Relaxed structures: Ta2Mn3Si

Films of Ta2Mn3Si with (10-10) faces were cut to different thicknesses. Each has the bulk's composition, and bare surfaces. Indices refer to the conventional cell of the ordered crystal (P63/mmc). The in-plane lattice was held at the bulk's, and all atoms relaxed.

Ta2Mn3Si (P63/mmc), spin-polarized, relaxed in r2SCAN (doubtful):
{"group": "P6_3/mmc", "cell": {"a": 4.849, "c": 7.844}, "sites": [["Mn", "6h", 0.1705, 0.341, 0.75], ["Si", "2a", 0, 0, 0], ["Ta", "4f", "1/3", "2/3", 0.0632]]}

The (10-10) surface of Ta2Mn3Si (P63/mmc), 4.2 Å film, spin-polarized, relaxed in PBEsol:
12
Lattice="4.8042 0 0 0 7.7666 0 0 0 15.8551" pbc="T T F"
Mn 2.402 1.942 6.354
Ta 0 0.494 6.657
Ta 0 3.39 6.657
Mn 1.083 5.825 7.341
Mn 3.722 5.825 7.341
Si 2.402 0 7.928
Si 2.402 3.883 7.928
Mn 1.083 1.942 8.514
Mn 3.722 1.942 8.514
Ta 0 4.377 9.198
Ta 0 7.273 9.198
Mn 2.402 5.825 9.502

The (10-10) surface of Ta2Mn3Si (P63/mmc), 4.2 Å film, spin-polarized, relaxed in r2SCAN (doubtful):
12
Lattice="4.8487 0 0 0 7.8446 0 0 0 15.8551" pbc="T T F"
Mn 2.424 1.961 6.272
Ta 0 0.466 6.726
Ta 0 3.457 6.726
Mn 1.18 5.883 7.215
Mn 3.669 5.883 7.215
Si 2.424 0 7.928
Si 2.424 3.922 7.928
Mn 1.18 1.961 8.64
Mn 3.669 1.961 8.64
Ta 0 4.388 9.129
Ta 0 7.379 9.129
Mn 2.424 5.883 9.583

The (10-10) surface of Ta2Mn3Si (P63/mmc), 8.3 Å film, spin-polarized, relaxed in PBEsol:
24
Lattice="4.8042 0 0 0 7.7666 0 0 0 20.0159" pbc="T T F"
Mn 2.402 1.942 6.362
Ta 0 0.496 6.684
Ta 0 3.387 6.684
Mn 1.053 5.825 7.265
Mn 3.752 5.825 7.265
Si 2.402 3.911 7.923
Si 2.402 7.739 7.923
Mn 1.195 1.942 8.582
Mn 3.609 1.942 8.582
Ta 0 4.375 9.355
Mn 2.402 5.825 9.391
Ta 0 7.275 9.355
Mn 0 1.942 10.625
Ta 2.402 0.492 10.66
Ta 2.402 3.392 10.66
Mn 1.207 5.825 11.434
Mn 3.597 5.825 11.434
Si 0 0.028 12.093
Si 0 3.856 12.093
Mn 1.349 1.942 12.751
Mn 3.455 1.942 12.751
Ta 2.402 4.379 13.332
Ta 2.402 7.271 13.332
Mn 0 5.825 13.654

The (10-10) surface of Ta2Mn3Si (P63/mmc), 8.3 Å film, spin-polarized, relaxed in r2SCAN (doubtful):
24
Lattice="4.8487 0 0 0 7.8446 0 0 0 20.0159" pbc="T T F"
Mn 2.424 1.961 6.254
Ta 0 0.519 6.711
Ta 0 3.403 6.711
Mn 1.168 5.883 7.137
Mn 3.681 5.883 7.137
Si 2.424 3.931 7.961
Si 2.424 7.836 7.961
Mn 1.197 1.961 8.582
Mn 3.651 1.961 8.582
Ta 0 4.426 9.348
Mn 2.424 5.883 9.348
Ta 0 7.34 9.348
Ta 2.424 0.504 10.668
Mn 0 1.961 10.668
Ta 2.424 3.418 10.668
Mn 1.227 5.883 11.434
Mn 3.622 5.883 11.434
Si 0 0.009 12.055
Si 0 3.914 12.055
Mn 1.257 1.961 12.879
Mn 3.592 1.961 12.879
Ta 2.424 4.441 13.304
Ta 2.424 7.325 13.304
Mn 0 5.883 13.762

The (10-10) surface of Ta2Mn3Si (P63/mmc), 12.5 Å film, spin-polarized, relaxed in PBEsol:
36
Lattice="4.8042 0 0 0 7.7666 0 0 0 24.1767" pbc="T T F"
Mn 2.402 1.942 6.37
Ta 0 0.508 6.69
Ta 0 3.375 6.69
Mn 1.055 5.825 7.254
Mn 3.749 5.825 7.254
Si 2.402 3.903 7.928
Si 2.402 7.746 7.928
Mn 1.198 1.942 8.601
Mn 3.606 1.942 8.601
Ta 0 4.375 9.357
Mn 2.402 5.825 9.356
Ta 0 7.275 9.357
Mn 0 1.942 10.631
Ta 2.402 0.494 10.7
Ta 2.402 3.39 10.7
Mn 1.239 5.825 11.391
Mn 3.565 5.825 11.391
Si 0 0 12.088
Si 0 3.883 12.088
Mn 1.239 1.942 12.786
Mn 3.565 1.942 12.786
Ta 2.402 4.377 13.477
Mn 0 5.825 13.546
Ta 2.402 7.273 13.477
Ta 0 0.492 14.82
Mn 2.402 1.942 14.821
Ta 0 3.392 14.82
Mn 1.198 5.825 15.576
Mn 3.606 5.825 15.576
Si 2.402 0.02 16.249
Si 2.402 3.863 16.249
Mn 1.055 1.942 16.922
Mn 3.749 1.942 16.922
Ta 0 4.391 17.487
Ta 0 7.259 17.487
Mn 2.402 5.825 17.806

The (10-10) surface of Ta2Mn3Si (P63/mmc), 12.5 Å film, spin-polarized, relaxed in r2SCAN (doubtful):
36
Lattice="4.8487 0 0 0 7.8446 0 0 0 24.1767" pbc="T T F"
Mn 2.424 1.961 6.252
Ta 0 0.519 6.693
Ta 0 3.404 6.693
Mn 1.166 5.883 7.114
Mn 3.683 5.883 7.114
Si 2.424 3.925 7.943
Si 2.424 7.842 7.943
Mn 1.198 1.961 8.571
Mn 3.651 1.961 8.571
Ta 0 4.425 9.336
Mn 2.424 5.883 9.311
Ta 0 7.342 9.336
Mn 0 1.961 10.636
Ta 2.424 0.501 10.695
Ta 2.424 3.421 10.695
Mn 1.242 5.883 11.381
Mn 3.607 5.883 11.381
Si 0 0 12.088
Si 0 3.922 12.088
Mn 1.242 1.961 12.795
Mn 3.607 1.961 12.795
Ta 2.424 4.423 13.482
Mn 0 5.883 13.541
Ta 2.424 7.344 13.482
Ta 0 0.503 14.84
Ta 0 3.419 14.84
Mn 2.424 1.961 14.865
Mn 1.198 5.883 15.606
Mn 3.651 5.883 15.606
Si 2.424 0.003 16.233
Si 2.424 3.919 16.233
Mn 1.166 1.961 17.062
Mn 3.683 1.961 17.062
Ta 0 4.441 17.484
Ta 0 7.326 17.484
Mn 2.424 5.883 17.925
